Relaxed structures: Fm-3m NbN(100) on Pm-3m ScAl3(100)

9 cells of NbN(100) on 5 of ScAl3(100), with [01-1] along [012]; the film is strained by −2.4% and −2.4% in the plane and +1.1% along its normal. The learned potential PET-MAD placed the film on the substrate, for up to three pairs of terminations. DFT then relaxed up to 6 Å on each side of the interface, with the rest of the substrate held and the rest of the film rigid, and the same atoms of each slab alone.

The strained slab of Fm-3m NbN(100) alone (54 N and 54 Nb atoms), relaxed in r2SCAN+rVV10:
108
Lattice="4.0794 8.1589 0 -8.1589 4.0794 0 0 0 25.6" pbc="T T F"
N -0.049 1.358 6.882
N -2.769 2.723 6.867
N -5.49 4.084 6.884
N 1.311 4.083 6.867
N -1.411 5.444 6.883
N -4.129 6.798 6.882
N 2.669 6.804 6.882
N -0.049 8.158 6.881
N -2.769 9.522 6.866
Nb -0.73 3.4 7.239
Nb -3.447 4.756 7.236
Nb -6.17 6.128 7.237
Nb 0.632 6.116 7.235
Nb -2.091 7.488 7.237
Nb -4.809 8.839 7.239
Nb 1.989 8.847 7.237
Nb -0.73 10.198 7.239
Nb -3.447 11.555 7.236
Nb -0.046 1.357 9.189
Nb -2.772 2.721 9.181
Nb -5.49 4.085 9.189
Nb 1.308 4.081 9.181
Nb -1.41 5.445 9.189
Nb -4.126 6.796 9.189
Nb 2.669 6.805 9.189
Nb -0.047 8.156 9.189
Nb -2.772 9.521 9.181
N -0.732 3.399 9.4
N -3.448 4.759 9.398
N -6.168 6.124 9.399
N 0.632 6.118 9.397
N -2.089 7.484 9.398
N -4.811 8.838 9.4
N 1.991 8.844 9.398
N -0.732 10.199 9.4
N -3.448 11.558 9.397
N -2.768 2.723 11.428
N 1.311 4.084 11.429
N -2.768 9.522 11.427
N -0.044 1.341 11.477
N -5.495 4.098 11.483
N -1.415 5.458 11.482
N -4.123 6.781 11.476
N 2.663 6.818 11.481
N -0.044 8.14 11.475
Nb -0.727 3.396 11.812
Nb -3.437 4.73 11.825
Nb 0.642 6.091 11.826
Nb -6.18 6.156 11.823
Nb -2.101 7.515 11.823
Nb -4.805 8.836 11.812
Nb 1.978 8.875 11.823
Nb -0.726 10.194 11.812
Nb -3.439 11.528 11.825
Nb -0.049 1.353 13.92
Nb -2.768 2.713 13.92
N -0.729 3.392 13.921
Nb -5.488 4.073 13.92
Nb 1.311 4.073 13.92
N -3.449 4.751 13.921
Nb -1.409 5.433 13.92
N -6.169 6.111 13.921
N 0.63 6.111 13.921
Nb -4.128 6.793 13.92
Nb 2.671 6.792 13.92
N -2.089 7.471 13.921
Nb -0.049 8.152 13.92
N -4.809 8.831 13.921
N 1.99 8.831 13.921
Nb -2.768 9.512 13.92
N -0.729 10.191 13.921
N -3.449 11.55 13.921
N -0.044 1.356 16.097
N -2.763 2.715 16.097
N -5.483 4.075 16.097
N 1.316 4.075 16.097
N -1.404 5.435 16.097
N -4.123 6.795 16.097
N 2.676 6.795 16.097
N -0.044 8.155 16.097
N -2.763 9.514 16.097
Nb -0.724 3.397 16.314
Nb -3.444 4.757 16.314
Nb -6.164 6.117 16.314
Nb 0.636 6.117 16.314
Nb -2.084 7.476 16.314
Nb -4.804 8.836 16.314
Nb 1.995 8.836 16.314
Nb -0.724 10.196 16.314
Nb -3.444 11.556 16.314
Nb -0.044 1.352 18.247
Nb -2.764 2.712 18.247
Nb -5.483 4.072 18.247
Nb 1.316 4.072 18.247
Nb -1.404 5.431 18.247
Nb -4.123 6.791 18.247
Nb 2.675 6.791 18.247
Nb -0.044 8.151 18.247
Nb -2.764 9.511 18.247
N -0.724 3.392 18.547
N -3.443 4.752 18.547
N -6.163 6.112 18.547
N 0.636 6.111 18.547
N -2.084 7.471 18.547
N -4.803 8.831 18.547
N 1.996 8.831 18.547
N -0.724 10.191 18.547
N -3.443 11.551 18.547

The interface (45 Al, 54 N, 54 Nb and 15 Sc atoms), relaxed in r2SCAN+rVV10:
168
Lattice="4.0794 8.1589 0 -8.1589 4.0794 0 0 0 38.4" pbc="T T F"
Sc 0 0.003 7.201
Al -2.04 2.045 7.179
Sc -4.08 4.083 7.201
Sc 0 4.083 7.201
Al -6.12 6.124 7.179
Al -2.04 6.124 7.179
Al 2.039 6.124 7.179
Sc -4.08 8.162 7.201
Sc 0 8.162 7.201
Al -2.04 10.204 7.179
Al -4.079 2.043 9.208
Al 0 2.043 9.208
Al -6.117 4.086 9.208
Al -2.038 4.086 9.208
Al 2.042 4.086 9.208
Al -4.079 6.122 9.208
Al 0 6.122 9.208
Al -2.038 8.165 9.208
Al 2.042 8.165 9.208
Al -4.079 10.202 9.208
Sc 0 0.001 11.282
Al -2.039 2.042 11.275
Sc -4.08 4.08 11.282
Sc 0 4.08 11.282
Al -6.118 6.121 11.275
Al -2.039 6.121 11.275
Al 2.041 6.121 11.275
Sc -4.08 8.16 11.282
Sc 0 8.16 11.282
Al -2.039 10.201 11.275
Al 0 2.041 13.324
Al -6.146 4.091 13.295
Al -2.013 4.071 13.294
Al -4.069 6.147 13.295
Al -2.04 8.16 13.324
Al -0.01 10.173 13.294
Al 2.045 4.093 13.357
Al 0.013 6.115 13.356
Al 2.035 8.147 13.357
Al -4.092 10.205 13.357
Sc -4.079 4.08 15.174
Al -2.054 2.053 15.383
Sc 0.031 4.085 15.381
Al -6.105 6.108 15.383
Al -2.052 6.107 15.382
Sc 0.004 8.129 15.381
Sc -4.084 8.191 15.383
Sc 4.048 8.155 15.382
Al -2.027 10.213 15.382
Al 2.039 6.12 15.717
Al -4.089 2.158 17.28
Al -6 4.09 17.28
Al -2.158 4.071 17.28
Al -4.07 6.002 17.281
Al 0 2.041 17.432
Al -2.039 8.159 17.434
Al -5.881 8.051 17.65
Al 1.798 8.266 17.65
Al -0.108 5.88 17.651
Al -3.971 10.439 17.651
N 0.004 5.455 19.645
N -5.458 8.164 19.644
N 1.376 8.152 19.644
N -4.087 10.86 19.643
N -1.384 2.74 19.936
N -6.778 5.415 19.936
Nb 2.038 6.118 19.89
N -2.744 6.775 19.944
N -1.339 9.54 19.944
Nb -0.643 0.733 20.026
Nb -3.366 2.025 20.041
Nb 0.641 3.344 20.027
Nb -6.132 3.363 20.042
Nb -2.029 4.793 20.042
Nb -4.797 6.13 20.041
Nb -0.734 7.515 20.029
Nb -3.347 8.8 20.029
N -4.08 4.078 20.099
Nb 0.014 5.447 21.954
Nb 1.367 8.143 21.955
Nb -5.45 8.172 21.955
Nb -4.097 10.866 21.953
Nb -1.393 2.732 22.1
Nb -6.769 5.423 22.102
Nb -2.736 6.764 22.106
Nb -1.346 9.55 22.106
Nb -4.081 4.078 22.188
N -0.672 0.691 22.304
N 0.669 3.385 22.306
N 2.038 6.117 22.287
N -0.694 7.486 22.307
N -3.388 8.829 22.306
N -3.398 2.021 22.379
N -6.139 3.396 22.378
N -2.023 4.76 22.38
N -4.763 6.135 22.379
N 0.023 5.442 24.312
N 1.363 8.134 24.313
N -5.447 8.181 24.313
N -4.105 10.872 24.304
N -1.339 2.707 24.45
N -4.083 4.077 24.531
N -6.821 5.448 24.45
N -2.711 6.82 24.454
N -1.37 9.496 24.455
Nb -0.7 0.641 24.637
Nb -3.384 1.997 24.643
Nb -6.168 3.385 24.643
Nb 0.697 3.433 24.637
Nb -1.997 4.769 24.643
Nb 2.041 6.119 24.629
Nb -4.772 6.162 24.644
Nb -0.646 7.454 24.637
Nb -3.437 8.861 24.637
N -0.683 0.674 26.77
N -3.403 2.034 26.77
Nb -1.363 2.716 26.768
N -6.123 3.394 26.77
N 0.676 3.394 26.77
Nb -4.082 4.075 26.768
N -2.043 4.754 26.77
Nb -6.802 5.435 26.768
Nb -0.003 5.435 26.768
N -4.763 6.114 26.77
N 2.036 6.114 26.77
Nb -2.723 6.795 26.768
N -0.683 7.474 26.77
Nb -5.442 8.155 26.768
Nb 1.357 8.155 26.768
N -3.403 8.833 26.77
Nb -1.363 9.515 26.768
Nb -4.082 10.875 26.768
N -1.358 2.718 28.945
N -4.077 4.078 28.945
N -6.797 5.438 28.945
N 0.002 5.438 28.945
N -2.717 6.797 28.945
N -5.437 8.157 28.945
N 1.362 8.157 28.945
N -1.358 9.517 28.945
N -4.077 10.877 28.945
Nb -0.678 0.68 29.163
Nb -3.398 2.04 29.163
Nb -6.118 3.4 29.163
Nb 0.682 3.399 29.163
Nb -2.038 4.759 29.163
Nb -4.758 6.119 29.163
Nb 2.041 6.119 29.163
Nb -0.678 7.479 29.163
Nb -3.398 8.839 29.163
Nb -1.358 2.714 31.095
Nb -4.078 4.074 31.095
Nb -6.797 5.434 31.095
Nb 0.002 5.434 31.095
Nb -2.718 6.794 31.095
Nb -5.437 8.154 31.095
Nb 1.362 8.154 31.095
Nb -1.358 9.513 31.095
Nb -4.078 10.873 31.095
N -0.678 0.675 31.395
N -3.397 2.035 31.395
N -6.117 3.394 31.395
N 0.682 3.394 31.395
N -2.038 4.754 31.395
N -4.757 6.114 31.395
N 2.042 6.114 31.395
N -0.678 7.474 31.395
N -3.397 8.834 31.395
